Relaxed point defects in SeTeBe2 (I-42d)

Each is one defect in a periodic cell, named by the atoms that it adds and removes. Nearby atoms may have rearranged, and its site needn't be the most stable one. Unless it was free, the lattice is the bulk crystal's, which may come from another functional.

One Se vacancy (Be24Se11Te12, charge +2), loosely relaxed in r2SCAN+rVV10:
47
Lattice="2.6979 -8.0937 -5.3883 2.6979 8.0937 -5.3883 8.0937 -2.6979 5.3883" pbc="T T T"
Te 8.086 -0.028 -8.061
Se 5.411 -2.765 -8.022
Se 5.362 2.757 -8.025
Be 4.024 -3.924 -6.669
Be 6.739 -1.513 -6.692
Be 4.067 1.492 -6.689
Te 5.4 -5.435 -5.395
Se 8.085 -2.709 -5.371
Te 5.428 0.004 -5.395
Te 10.805 -0.017 -5.374
Se 2.699 2.686 -5.387
Se 8.089 2.7 -5.388
Te 5.352 5.421 -5.371
Be 3.945 -1.359 -4.076
Be 6.903 -4.049 -4.023
Be 9.271 -1.364 -4.048
Be 6.91 1.351 -4.027
Be 3.878 4.009 -4.04
Be 4.183 -6.414 -3.669
Be 11.997 -4.387 -3.688
Se 2.749 0.026 -2.753
Se 8.031 5.364 -2.757
Se 8.101 -5.414 -2.702
Te 5.403 -2.695 -2.685
Te 10.807 -2.668 -2.685
Se 8.111 -0.003 -2.701
Te 5.399 2.701 -2.686
Te 10.749 2.697 -2.716
Be 9.105 -9.307 -1.717
Be 1.67 -1.489 -1.725
Be 6.759 -1.189 -1.361
Be 6.753 -6.569 -1.329
Be 4.064 -4.163 -1.307
Be 9.433 -4.212 -1.347
Be 4.082 1.173 -1.343
Be 9.46 1.158 -1.341
Be 6.708 4.217 -1.331
Se 10.791 -5.39 -0.003
Te 8.094 -2.703 -0.027
Se 5.408 -0.006 -0.008
Te 8.108 2.704 -0.04
Be 9.611 -6.726 1.321
Be 6.597 -4.031 1.295
Be 9.589 -1.374 1.3
Be 4.179 -1.315 1.295
Be 6.589 1.35 1.327
Te 8.128 -0.014 2.685

One Se vacancy (Be24Se11Te12, charge +1, atomic moments summing to 0.3 μB), loosely relaxed in r2SCAN+rVV10:
47
Lattice="2.6979 -8.0937 -5.3883 2.6979 8.0937 -5.3883 8.0937 -2.6979 5.3883" pbc="T T T"
Se 5.404 -2.727 -8.054
Te 8.085 -0.024 -8.07
Se 5.376 2.726 -8.06
Be 4.031 -3.907 -6.706
Be 6.744 -1.516 -6.706
Be 4.055 1.505 -6.71
Te 5.373 -5.435 -5.398
Se 8.091 -2.712 -5.374
Te 5.407 0 -5.397
Te 10.815 -0.037 -5.387
Se 2.701 2.695 -5.384
Se 8.093 2.695 -5.389
Te 5.358 5.43 -5.385
Be 3.918 -1.357 -4.057
Be 6.889 -4.058 -4.033
Be 9.287 -1.363 -4.037
Be 6.902 1.347 -4.036
Be 3.891 4.034 -4.038
Be 4.012 -6.604 -3.858
Be 12.178 -4.193 -3.874
Se 8.098 -5.409 -2.704
Te 5.396 -2.701 -2.686
Te 10.811 -2.686 -2.687
Se 2.718 0.013 -2.724
Se 8.106 0 -2.699
Te 5.4 2.699 -2.688
Te 10.767 2.705 -2.705
Se 8.065 5.381 -2.723
Be 9.313 -9.494 -1.517
Be 1.481 -1.31 -1.53
Be 9.441 -4.211 -1.35
Be 6.753 -1.192 -1.358
Be 6.753 -6.588 -1.341
Be 4.052 -4.184 -1.327
Be 4.062 1.183 -1.346
Be 9.457 1.178 -1.345
Be 6.73 4.207 -1.337
Se 10.789 -5.396 0
Te 8.094 -2.702 -0.021
Se 5.405 0.002 -0.007
Te 8.123 2.714 -0.022
Be 9.596 -6.74 1.33
Be 6.592 -4.036 1.319
Be 9.593 -1.36 1.32
Be 4.192 -1.328 1.32
Be 6.602 1.35 1.338
Te 8.116 -0.014 2.692

One Se vacancy (Be24Se11Te12, charge -1, atomic moments summing to 0.5 μB), loosely relaxed in r2SCAN+rVV10:
47
Lattice="2.6979 -8.0937 -5.3883 2.6979 8.0937 -5.3883 8.0937 -2.6979 5.3883" pbc="T T T"
Se 5.399 -2.739 -8.007
Te 8.086 -0.052 -8.007
Se 5.376 2.705 -8.037
Be 4.091 -3.949 -6.715
Be 6.732 -1.612 -6.684
Be 4.021 1.511 -6.711
Se 2.701 -2.723 -5.39
Te 10.845 -0.075 -5.406
Te 5.378 -0.027 -5.374
Se 8.065 2.68 -5.389
Te 5.272 5.473 -5.375
Te 5.315 -5.526 -5.327
Se 8.099 -2.764 -5.334
Be 12.757 -2.976 -4.736
Be 3.761 -6.926 -3.95
Be 6.857 -4.114 -4.024
Be 3.858 -1.361 -4.019
Be 9.313 -1.375 -4.011
Be 6.869 1.326 -4.019
Be 3.861 4.059 -3.958
Te 10.936 -2.68 -2.809
Se 8.119 -5.428 -2.703
Te 5.376 -2.706 -2.675
Se 2.623 -0.02 -2.653
Se 8.092 -0.015 -2.699
Te 5.382 2.674 -2.664
Te 10.762 2.698 -2.7
Se 8.065 5.353 -2.74
Be 9.536 -4.213 -1.434
Be 6.763 -6.619 -1.348
Be 3.996 -4.168 -1.323
Be 6.753 -1.206 -1.346
Be 1.102 -1.062 -1.287
Be 4.019 1.167 -1.325
Be 9.414 1.203 -1.328
Be 6.763 4.135 -1.319
Te 8.142 -2.728 -0.057
Se 5.406 -0.013 0.007
Se 10.78 0.004 0.019
Te 8.203 2.758 0.028
Be 6.588 -4.065 1.307
Be 9.593 -1.352 1.342
Be 6.663 1.347 1.333
Be 9.591 -6.764 1.354
Be 4.169 -1.349 1.352
Te 8.091 -0.072 2.73
Be 6.834 -1.739 4.051

One Se vacancy (Be24Se11Te12, charge -3, atomic moments summing to 0.5 μB), loosely relaxed in r2SCAN+rVV10:
47
Lattice="2.6979 -8.0937 -5.3883 2.6979 8.0937 -5.3883 8.0937 -2.6979 5.3883" pbc="T T T"
Se 5.397 -2.754 -7.986
Te 8.078 -0.027 -7.992
Se 5.369 2.707 -7.984
Be 4.101 -3.95 -6.695
Be 6.742 -1.613 -6.699
Be 3.978 1.477 -6.717
Be 2.815 -7.873 -5.392
Se 2.686 -2.744 -5.357
Te 10.821 -0.094 -5.398
Te 5.38 -0.046 -5.379
Se 8.044 2.654 -5.366
Te 5.276 5.441 -5.39
Te 5.353 -5.482 -5.293
Se 8.111 -2.747 -5.319
Be 6.89 -4.106 -4.021
Be 3.871 -1.374 -4.022
Be 9.337 -1.4 -3.966
Be 6.847 1.303 -4
Be 3.844 4.068 -3.96
Be 3.785 -6.835 -3.929
Se 8.096 -5.437 -2.661
Te 5.365 -2.74 -2.655
Te 10.845 -2.737 -2.703
Se 2.653 -0.033 -2.698
Se 8.061 -0.04 -2.681
Te 10.737 2.634 -2.718
Te 5.357 2.659 -2.663
Se 8.015 5.338 -2.739
Be 9.482 -4.186 -1.366
Be 1.077 -1.056 -1.39
Be 6.755 -6.666 -1.285
Be 3.958 -4.189 -1.26
Be 6.712 -1.22 -1.325
Be 3.99 1.161 -1.31
Be 9.373 1.194 -1.305
Be 6.749 4.119 -1.299
Te 8.063 -2.74 0.003
Se 5.361 -0.035 0.028
Se 10.759 -0.007 0.035
Te 8.148 2.729 0.041
Be 6.642 1.358 1.316
Be 9.565 -6.821 1.369
Be 6.539 -4.098 1.353
Be 4.107 -1.374 1.365
Be 9.57 -1.356 1.358
Te 8.078 -0.04 2.718
Be 6.838 -1.747 3.976

One Te vacancy (Be24Se12Te11, charge +2), loosely relaxed in r2SCAN+rVV10:
47
Lattice="2.6979 -8.0937 -5.3883 2.6979 8.0937 -5.3883 8.0937 -2.6979 5.3883" pbc="T T T"
Se 5.399 -2.723 -8.079
Te 8.047 0.027 -8.032
Be 7.014 -1.798 -6.975
Be 3.788 1.792 -6.99
Be 4.061 -3.937 -6.727
Te 5.397 -5.426 -5.399
Se 8.103 -2.727 -5.364
Se 2.701 2.693 -5.367
Be 3.872 -6.762 -4.063
Be 6.878 -4.091 -4.05
Be 12.322 -4.046 -4.063
Be 9.331 -1.352 -4.056
Be 3.925 4.055 -4.073
Be 3.598 -1.616 -3.802
Be 7.2 1.62 -3.803
Se 2.705 -5.38 -2.702
Se 8.086 -5.399 -2.699
Te 5.416 -2.655 -2.733
Te 10.837 -2.725 -2.663
Se 2.689 0.009 -2.712
Se 8.104 -0.019 -2.713
Te 5.38 2.647 -2.728
Se 8.082 5.399 -2.698
Be 9.445 -9.602 -1.36
Be 6.769 4.175 -1.362
Be 6.774 -6.597 -1.336
Be 4.037 -4.162 -1.347
Be 9.404 -4.189 -1.349
Be 1.329 -1.186 -1.341
Be 6.72 -1.16 -1.328
Be 4.06 1.156 -1.327
Be 9.444 1.207 -1.343
Te 8.097 -8.107 -0.012
Se 5.404 -5.377 -0.036
Se 10.786 -5.395 -0.041
Te 2.699 -2.68 -0.017
Te 8.075 -2.687 -0.03
Se 5.387 -0.001 0.025
Te 8.1 2.694 -0.003
Be 9.572 -6.739 1.325
Be 6.599 -4.014 1.349
Be 9.555 -1.366 1.33
Be 4.185 -1.344 1.363
Be 6.599 1.35 1.356
Te 8.089 -5.392 2.691
Te 8.099 -0.005 2.691
Se 8.085 -2.699 5.38

One Te vacancy (Be24Se12Te11, charge -2), loosely relaxed in r2SCAN+rVV10:
47
Lattice="2.6979 -8.0937 -5.3883 2.6979 8.0937 -5.3883 8.0937 -2.6979 5.3883" pbc="T T T"
Se 5.463 -2.74 -8.129
Te 8.044 -0.045 -8.048
Be 4.105 -3.885 -6.864
Be 3.9 0.669 -5.922
Te 5.449 -5.378 -5.495
Se 8.229 -2.689 -5.382
Se 2.797 2.556 -5.345
Be 5.526 -0.224 -4.781
Be 3.655 -1.153 -4.39
Be 6.933 1.239 -4.256
Be 6.979 -3.985 -4.181
Be 4.011 -6.722 -4.06
Be 12.38 -4.148 -4.038
Be 9.408 -1.426 -4.019
Be 3.931 4 -4.013
Te 5.441 -2.428 -2.998
Se 2.783 -5.401 -2.774
Se 8.066 -5.4 -2.781
Te 5.502 2.638 -2.76
Se 2.633 -0.001 -2.734
Se 8.222 0.004 -2.733
Te 10.954 -2.757 -2.611
Be 6.734 -6.638 -1.454
Be 9.437 -4.25 -1.469
Be 4.044 -4.149 -1.521
Be 9.45 -9.643 -1.377
Be 1.338 -1.21 -1.359
Be 6.792 -1.126 -1.444
Be 9.576 1.103 -1.369
Be 4.078 1.204 -1.433
Be 6.782 4.18 -1.343
Se 10.739 -5.459 -0.114
Se 5.418 -5.356 -0.136
Te 2.722 -2.721 -0.067
Te 8.084 -2.724 -0.106
Se 5.399 -0.008 -0.061
Te 8.181 2.633 -0.057
Te 8.119 -8.125 -0.047
Se 0.021 -0.01 -0.018
Be 9.66 -6.818 1.307
Be 6.597 -4.074 1.278
Be 4.148 -1.313 1.349
Be 9.53 -1.345 1.33
Be 6.598 1.355 1.276
Te 8.14 -5.424 2.642
Se 5.406 -2.726 2.635
Te 8.052 -0.007 2.664

One Te vacancy (Be24Se12Te11, charge +1, atomic moments summing to 0.3 μB), loosely relaxed in r2SCAN+rVV10:
47
Lattice="2.6979 -8.0937 -5.3883 2.6979 8.0937 -5.3883 8.0937 -2.6979 5.3883" pbc="T T T"
Se 5.399 -2.69 -8.065
Se 5.402 2.688 -8.07
Te 8.053 0.014 -8.034
Be 6.843 -1.616 -6.806
Be 3.956 1.619 -6.815
Be 4.059 -3.909 -6.729
Te 5.394 -5.417 -5.397
Se 8.086 -2.698 -5.371
Se 2.708 2.687 -5.377
Be 6.887 -4.07 -4.051
Be 12.306 -4.046 -4.052
Be 3.884 -6.758 -4.048
Be 3.774 -1.458 -3.962
Be 9.325 -1.356 -4.044
Be 7.023 1.454 -3.969
Be 3.904 4.055 -4.049
Se 8.083 -5.4 -2.699
Te 5.412 -2.657 -2.741
Te 10.835 -2.713 -2.651
Se 2.708 0.005 -2.733
Se 8.08 -0.02 -2.727
Te 5.389 2.652 -2.738
Se 8.076 5.394 -2.699
Be 9.445 -9.606 -1.358
Be 4.044 -4.171 -1.363
Be 9.427 -4.204 -1.352
Be 1.354 -1.192 -1.354
Be 9.447 1.193 -1.367
Be 6.744 4.184 -1.362
Be 6.756 -6.595 -1.339
Be 6.727 -1.177 -1.338
Be 4.051 1.175 -1.347
Te 8.103 -8.102 -0.012
Se 5.384 -5.392 -0.029
Se 10.797 -5.393 -0.018
Te 2.698 -2.697 -0.008
Te 8.088 -2.7 -0.026
Se 5.384 0.004 0.013
Te 8.1 2.688 -0.016
Be 6.587 -4.032 1.344
Be 9.571 -1.354 1.334
Be 9.586 -6.747 1.35
Be 4.178 -1.343 1.36
Be 6.598 1.35 1.35
Te 8.093 -5.385 2.688
Te 8.1 0.002 2.699
Se 8.095 -2.704 5.378

One Te vacancy (Be24Se12Te11, charge -1, atomic moments summing to 0.5 μB), loosely relaxed in r2SCAN+rVV10:
47
Lattice="2.6979 -8.0937 -5.3883 2.6979 8.0937 -5.3883 8.0937 -2.6979 5.3883" pbc="T T T"
Se 5.4 -2.741 -8.126
Se 5.405 2.66 -8.049
Te 7.949 -0.011 -7.922
Be 4.076 -3.901 -6.81
Be 4.047 1.442 -6.724
Be 6.533 -0.668 -5.749
Te 5.414 -5.418 -5.421
Se 2.748 -2.71 -5.419
Se 2.716 2.638 -5.409
Se 7.999 -2.605 -5.344
Be 4.165 -1.233 -4.363
Be 6.898 1.098 -4.281
Be 12.329 -4.149 -4.068
Be 3.923 -6.765 -4.033
Be 6.908 -4.041 -4.043
Be 9.314 -1.392 -4.007
Be 3.865 4.023 -4.04
Te 5.401 -2.653 -2.759
Se 2.79 -0.035 -2.83
Te 5.418 2.596 -2.814
Se 8.102 -5.416 -2.712
Te 10.87 -2.758 -2.678
Se 8.108 -0.037 -2.682
Se 8.051 5.392 -2.691
Be 9.442 -9.619 -1.352
Be 6.731 -6.586 -1.377
Be 4.061 -4.169 -1.367
Be 9.467 -4.243 -1.361
Be 1.406 -1.186 -1.412
Be 4.053 1.177 -1.404
Be 9.445 1.174 -1.372
Be 6.643 4.202 -1.399
Be 6.732 -1.206 -1.338
Te 8.048 2.693 -0.055
Te 8.099 -8.102 -0.009
Se 5.402 -5.386 -0.028
Te 2.686 -2.698 -0.014
Te 8.09 -2.735 -0.03
Se 0.022 -0.025 -0.028
Se 5.345 -0.019 0.025
Be 9.611 -6.749 1.342
Be 6.567 -4.049 1.342
Be 9.598 -1.385 1.326
Be 6.592 1.324 1.329
Be 4.094 -1.338 1.422
Te 8.1 -5.395 2.682
Te 8.093 -0.039 2.674

One Te vacancy (Be24Se12Te11, charge -3, atomic moments summing to 0.5 μB), loosely relaxed in r2SCAN+rVV10:
47
Lattice="2.6979 -8.0937 -5.3883 2.6979 8.0937 -5.3883 8.0937 -2.6979 5.3883" pbc="T T T"
Se 5.436 -2.745 -8.143
Te 8.033 -0.04 -8.034
Be 4.101 -3.884 -6.844
Be 3.843 0.726 -6.063
Te 5.446 -5.396 -5.481
Se 8.175 -2.701 -5.371
Se 2.749 2.575 -5.346
Be 5.539 0.14 -5.141
Be 3.875 -1.088 -4.372
Be 6.975 1.225 -4.2
Be 3.989 -6.72 -4.051
Be 6.956 -4.008 -4.129
Be 12.358 -4.144 -4.048
Be 9.364 -1.429 -4.033
Be 3.913 3.994 -4.025
Te 5.407 -2.586 -2.875
Se 2.772 -5.385 -2.797
Se 8.083 -5.431 -2.763
Te 5.495 2.634 -2.774
Te 10.884 -2.776 -2.673
Se 2.681 -0.012 -2.73
Se 8.195 -0.025 -2.709
Be 4.095 -4.184 -1.509
Be 9.442 -9.645 -1.369
Be 6.733 -6.638 -1.431
Be 9.45 -4.265 -1.448
Be 1.37 -1.213 -1.361
Be 6.766 -1.191 -1.442
Be 9.544 1.091 -1.359
Be 4.085 1.201 -1.431
Be 6.73 4.178 -1.334
Se 5.45 -5.371 -0.083
Se 10.799 -5.409 -0.097
Te 2.724 -2.744 -0.054
Te 8.104 -2.731 -0.076
Se 5.395 -0.029 -0.052
Te 8.157 2.638 -0.059
Te 8.119 -8.124 -0.038
Se 0.021 -0.023 -0.026
Be 9.698 -6.783 1.285
Be 6.615 -4.076 1.296
Be 9.56 -1.364 1.345
Be 6.599 1.332 1.282
Be 4.133 -1.32 1.362
Te 8.147 -5.432 2.661
Se 5.392 -2.732 2.653
Te 8.059 -0.021 2.673

One Be vacancy (Be23Se12Te12, charge -1, atomic moments summing to 0.6 μB), loosely relaxed in r2SCAN+rVV10:
47
Lattice="2.6979 -8.0937 -5.3883 2.6979 8.0937 -5.3883 8.0937 -2.6979 5.3883" pbc="T T T"
Se 5.378 -2.717 -8.07
Se 5.391 2.688 -8.049
Be 6.732 -1.441 -6.806
Be 4.067 -3.947 -6.677
Be 4.056 1.577 -6.741
Se 2.708 -2.717 -5.37
Se 8.088 -2.658 -5.43
Te 5.386 0.005 -5.408
Te 5.421 -5.499 -5.312
Be 6.893 -4.054 -4.089
Be 12.307 -4.023 -4.098
Be 9.304 -1.346 -4.059
Be 6.89 1.353 -4.055
Be 3.907 -1.353 -4.033
Be 3.894 4.063 -4.041
Te 5.438 -8 -2.758
Se 8.119 -5.382 -2.7
Te 5.405 -2.712 -2.692
Te 10.813 -2.68 -2.696
Se 2.69 -0.011 -2.703
Se 8.089 -0.007 -2.713
Te 5.394 2.7 -2.694
Te 10.78 2.686 -2.713
Be 6.755 -6.56 -1.353
Be 3.977 -4.207 -1.363
Be 9.482 -4.203 -1.357
Be 6.753 -1.208 -1.361
Be 9.437 1.194 -1.359
Be 6.737 4.212 -1.359
Be 9.461 -9.672 -1.332
Be 1.283 -1.185 -1.342
Be 4.044 1.195 -1.338
Te 8.107 -8.11 -0.026
Se 5.383 -5.382 -0.01
Te 2.685 -2.674 -0.005
Te 8.103 -2.715 -0.019
Se 5.422 -0.008 -0.01
Se 10.765 0.012 0.019
Te 8.081 2.692 -0.021
Se 10.79 5.375 -0.015
Be 6.587 -4.055 1.336
Be 4.19 -1.329 1.33
Be 6.611 1.343 1.348
Be 9.62 -6.789 1.39
Be 9.587 -1.352 1.355
Se 5.378 -2.703 2.67
Te 8.096 -0.016 2.72

One interstitial Se atom (Be24Se13Te12, charge -2), loosely relaxed in r2SCAN+rVV10:
49
Lattice="2.6979 -8.0937 -5.3883 2.6979 8.0937 -5.3883 8.0937 -2.6979 5.3883" pbc="T T T"
Te 8.083 -0.037 -8.022
Se 5.532 -2.532 -7.394
Be 4.249 1.175 -6.891
Be 4.131 -3.826 -6.56
Be 6.854 -1.388 -6.347
Se 8.08 2.702 -5.359
Te 5.416 -5.466 -5.329
Se 2.663 -2.699 -5.288
Se 8.163 -2.607 -5.187
Te 5.492 0.079 -5.193
Be 3.902 3.761 -4.557
Be 12.079 -4.105 -4.523
Be 3.913 -6.813 -4.036
Be 6.928 -4.06 -4.018
Be 3.92 -1.336 -4.013
Be 9.406 -1.345 -3.885
Be 6.889 1.464 -3.872
Te 10.908 -2.909 -2.795
Te 5.208 2.846 -2.804
Se 2.734 -5.449 -2.726
Te 5.431 -2.709 -2.692
Se 2.696 0.012 -2.705
Te 10.755 2.698 -2.698
Se 8.085 -5.418 -2.65
Se 8.142 0.046 -2.613
Be 6.425 4.454 -1.499
Be 9.475 -9.496 -1.448
Be 4.087 -4.221 -1.383
Be 1.341 -1.191 -1.402
Be 4.039 1.242 -1.387
Be 6.73 -6.605 -1.318
Be 9.482 -4.237 -1.341
Be 6.761 -1.169 -1.349
Be 9.495 1.27 -1.143
Se 10.925 -0.489 -0.335
Te 7.574 2.864 -0.337
Te 2.741 -2.705 -0.115
Te 8.11 -8.098 0.012
Te 8.084 -2.713 -0.027
Se 5.36 0.011 -0.032
Se 10.159 2.044 0.774
Be 6.584 -4.035 1.34
Be 9.648 -1.371 1.272
Be 4.162 -1.332 1.307
Be 6.561 1.416 1.279
Be 9.568 -6.75 1.391
Se 5.36 -2.633 2.636
Te 8.169 0.103 2.632
Se 8.088 -2.64 5.268

One interstitial Se atom (Be24Se13Te12, charge -1, atomic moments summing to 0.6 μB), loosely relaxed in r2SCAN+rVV10:
49
Lattice="2.6979 -8.0937 -5.3883 2.6979 8.0937 -5.3883 8.0937 -2.6979 5.3883" pbc="T T T"
Te 8.07 -0.075 -8.07
Se 5.241 -2.438 -7.223
Be 4.178 1.261 -6.88
Be 3.99 -3.96 -6.472
Be 6.885 -1.427 -6.436
Te 10.789 -0.017 -5.397
Se 8.093 2.695 -5.386
Te 5.424 -5.495 -5.331
Se 8.176 -2.676 -5.268
Te 5.476 0.08 -5.25
Be 4.007 3.829 -4.551
Be 12.098 -3.998 -4.531
Se 2.243 4.911 -4.253
Be 3.894 -6.815 -4.039
Be 6.935 -4.078 -4.046
Be 3.916 -1.351 -4.034
Be 9.358 -1.345 -3.942
Be 6.896 1.453 -3.918
Te 10.863 -2.851 -2.792
Te 5.239 2.84 -2.788
Se 2.724 -5.447 -2.729
Se 8.08 -5.431 -2.67
Te 5.455 -2.713 -2.737
Se 2.706 0.01 -2.726
Se 8.126 0.042 -2.655
Te 10.743 2.701 -2.65
Be 9.46 -9.501 -1.466
Be 6.546 4.363 -1.51
Be 4.12 -4.226 -1.426
Be 1.359 -1.177 -1.412
Be 6.767 -1.18 -1.371
Be 4.044 1.223 -1.399
Be 6.719 -6.628 -1.342
Be 9.467 -4.248 -1.349
Be 9.492 1.264 -1.138
Se 10.88 -0.343 -0.271
Te 7.728 2.777 -0.296
Te 2.797 -2.691 -0.167
Te 8.097 -2.714 -0.033
Se 5.384 0.013 -0.046
Se 10.687 -5.422 0.144
Be 6.595 -4.047 1.329
Be 9.636 -1.368 1.286
Be 4.193 -1.346 1.283
Be 6.568 1.398 1.294
Be 9.517 -6.776 1.425
Se 5.382 -2.652 2.622
Te 8.148 0.082 2.626
Se 8.096 -2.61 5.238

One interstitial Te atom (Be24Se12Te13, charge -2), loosely relaxed in r2SCAN+rVV10:
49
Lattice="2.6979 -8.0937 -5.3883 2.6979 8.0937 -5.3883 8.0937 -2.6979 5.3883" pbc="T T T"
Se 5.423 2.624 -8.106
Te 8.043 -0.1 -8.024
Se 5.389 -2.529 -7.129
Be 4.259 1.153 -6.869
Be 4.036 -3.938 -6.444
Be 6.867 -1.413 -6.291
Te 10.773 -0.028 -5.357
Se 8.076 2.687 -5.358
Te 5.414 -5.525 -5.287
Se 8.178 -2.635 -5.167
Te 5.513 0.09 -5.164
Be 11.963 -3.945 -4.587
Be 4.051 3.666 -4.613
Be 3.883 -6.848 -4.02
Be 6.933 -4.088 -4.021
Be 3.918 -1.359 -4.024
Be 9.385 -1.347 -3.853
Be 6.899 1.476 -3.84
Te 10.882 -2.899 -2.762
Te 5.214 2.841 -2.777
Te 5.442 -2.732 -2.719
Se 2.687 -0.01 -2.704
Te 10.718 2.691 -2.674
Se 8.065 -5.452 -2.637
Se 8.129 0.04 -2.587
Be 9.423 -9.501 -1.454
Be 6.419 4.448 -1.493
Be 4.11 -4.241 -1.41
Be 1.322 -1.203 -1.398
Be 4.02 1.221 -1.387
Be 6.698 -6.647 -1.314
Be 9.46 -4.272 -1.326
Be 6.748 -1.194 -1.344
Be 9.469 1.264 -1.136
Se 10.931 -0.493 -0.325
Te 7.581 2.848 -0.344
Te 2.775 -2.724 -0.154
Te 8.086 -2.723 -0.017
Se 5.354 0 -0.037
Se 10.688 -5.432 0.156
Te 10.215 2.103 0.982
Be 6.575 -4.048 1.339
Be 9.644 -1.374 1.29
Be 4.157 -1.349 1.299
Be 6.549 1.406 1.287
Be 9.513 -6.778 1.433
Se 5.337 -2.652 2.635
Te 8.114 0.071 2.65
Se 8.063 -2.607 5.238

One interstitial Te atom (Be24Se12Te13, charge -1, atomic moments summing to 0.5 μB), loosely relaxed in r2SCAN+rVV10:
49
Lattice="2.6979 -8.0937 -5.3883 2.6979 8.0937 -5.3883 8.0937 -2.6979 5.3883" pbc="T T T"
Te 8.031 -0.108 -8.055
Se 5.41 2.625 -8.106
Se 5.213 -2.453 -7.02
Be 4.19 1.23 -6.862
Be 3.938 -4.018 -6.396
Be 6.894 -1.417 -6.359
Te 10.764 -0.032 -5.375
Se 8.09 2.681 -5.378
Te 5.413 -5.537 -5.298
Se 8.185 -2.695 -5.237
Te 5.491 0.101 -5.2
Be 11.997 -3.887 -4.576
Be 4.114 3.723 -4.589
Te 2.27 4.941 -4.107
Be 3.866 -6.843 -4.026
Be 6.93 -4.098 -4.036
Be 3.905 -1.362 -4.03
Be 9.356 -1.363 -3.913
Be 6.912 1.46 -3.88
Te 10.848 -2.864 -2.76
Te 5.247 2.812 -2.763
Se 8.066 -5.455 -2.661
Te 5.448 -2.728 -2.741
Se 2.689 -0.007 -2.717
Se 8.123 0.023 -2.635
Te 10.718 2.684 -2.638
Be 9.414 -9.505 -1.469
Be 6.518 4.366 -1.504
Be 4.13 -4.251 -1.438
Be 1.334 -1.193 -1.402
Be 6.755 -1.202 -1.358
Be 4.024 1.199 -1.388
Be 6.699 -6.654 -1.335
Be 9.443 -4.276 -1.331
Be 9.452 1.228 -1.171
Se 10.874 -0.365 -0.279
Te 7.704 2.777 -0.297
Te 2.811 -2.717 -0.196
Te 8.089 -2.726 -0.015
Se 5.369 -0.009 -0.04
Se 10.639 -5.443 0.182
Be 6.583 -4.06 1.339
Be 4.166 -1.363 1.289
Be 9.624 -1.372 1.302
Be 6.553 1.386 1.298
Be 9.484 -6.799 1.454
Se 5.354 -2.667 2.623
Te 8.106 0.062 2.649
Se 8.069 -2.588 5.215

One interstitial Be atom (Be25Se12Te12, charge +2), loosely relaxed in r2SCAN+rVV10:
49
Lattice="2.6979 -8.0937 -5.3883 2.6979 8.0937 -5.3883 8.0937 -2.6979 5.3883" pbc="T T T"
Se 5.377 -2.7 -8.102
Be 4.172 1.427 -6.845
Be 4.026 -3.884 -6.643
Be 6.854 -1.411 -6.644
Te 5.399 -5.405 -5.398
Se 8.104 -2.702 -5.373
Te 5.393 -0.007 -5.38
Be 6.924 1.353 -4.056
Be 3.898 -6.735 -4.039
Be 6.874 -4.043 -4.031
Be 12.279 -3.98 -4.049
Be 3.89 -1.355 -4.024
Be 9.306 -1.332 -4.043
Be 4.018 4.053 -4.045
Te 5.406 -8.08 -2.703
Se 2.713 -5.377 -2.714
Se 8.073 -5.381 -2.69
Te 5.395 -2.691 -2.689
Te 10.781 -2.688 -2.683
Se 2.692 -0.005 -2.684
Se 8.086 -0.014 -2.707
Te 5.42 2.68 -2.685
Be 4.07 -4.206 -1.352
Be 9.441 1.183 -1.436
Be 6.675 4.299 -1.43
Be 9.36 -9.692 -1.263
Be 6.742 -6.581 -1.34
Be 9.435 -4.204 -1.338
Be 1.35 -1.204 -1.345
Be 6.734 -1.191 -1.349
Be 4.039 1.189 -1.344
Te 8.101 -8.091 -0.011
Se 5.398 -5.395 -0.002
Se 10.774 -5.379 0.015
Te 2.722 -2.696 -0.025
Te 8.084 -2.695 -0.016
Se 0.005 -0.003 -0.001
Se 5.382 -0.002 -0.004
Se 10.776 -0.005 0.03
Te 8.067 2.681 -0.028
Be 9.588 -6.743 1.347
Be 6.6 -4.062 1.332
Be 4.192 -1.341 1.342
Be 9.577 1.335 1.348
Be 9.573 -1.43 1.367
Be 6.496 1.357 1.353
Te 8.098 -5.388 2.696
Se 5.401 -2.702 2.674
Te 8.053 0.013 2.721

One interstitial Be atom (Be25Se12Te12, charge +1, atomic moments summing to 0.5 μB), loosely relaxed in r2SCAN+rVV10:
49
Lattice="2.6979 -8.0937 -5.3883 2.6979 8.0937 -5.3883 8.0937 -2.6979 5.3883" pbc="T T T"
Se 5.392 -2.702 -8.096
Be 4.183 1.416 -6.833
Be 4.029 -3.895 -6.664
Be 6.842 -1.436 -6.641
Te 5.399 -5.401 -5.395
Se 8.093 -2.689 -5.361
Te 5.402 -0.011 -5.382
Se 2.721 2.663 -5.401
Se 2.7 8.079 -5.386
Be 12.267 -4.022 -4.063
Be 4.003 4.042 -4.057
Be 3.9 -6.742 -4.046
Be 6.881 -4.04 -4.031
Be 3.894 -1.356 -4.031
Be 9.298 -1.328 -4.027
Be 6.913 1.356 -4.043
Te 5.403 -8.088 -2.696
Se 2.72 -5.384 -2.722
Se 8.077 -5.38 -2.689
Te 5.401 -2.689 -2.691
Te 10.793 -2.697 -2.688
Se 2.696 -0.003 -2.694
Se 8.085 -0.006 -2.689
Te 5.406 2.697 -2.688
Te 10.792 2.696 -2.685
Be 4.065 -4.202 -1.354
Be 1.345 -1.199 -1.353
Be 4.041 1.2 -1.354
Be 9.423 1.197 -1.368
Be 6.657 4.312 -1.413
Be 9.372 -9.679 -1.27
Be 6.739 -6.583 -1.339
Be 9.442 -4.202 -1.342
Be 6.737 -1.187 -1.34
Te 8.041 2.728 -0.051
Te 8.092 -8.093 -0.007
Se 5.396 -5.392 0.001
Se 10.78 -5.391 0.01
Te 2.715 -2.691 -0.028
Te 8.086 -2.699 -0.011
Se 5.381 0.012 -0.008
Be 9.587 -6.748 1.349
Be 6.595 -4.054 1.349
Be 4.2 -1.337 1.337
Be 9.602 1.305 1.334
Be 6.525 1.375 1.342
Be 9.575 -1.401 1.364
Se 5.387 -2.69 2.673
Te 8.04 -0.004 2.726
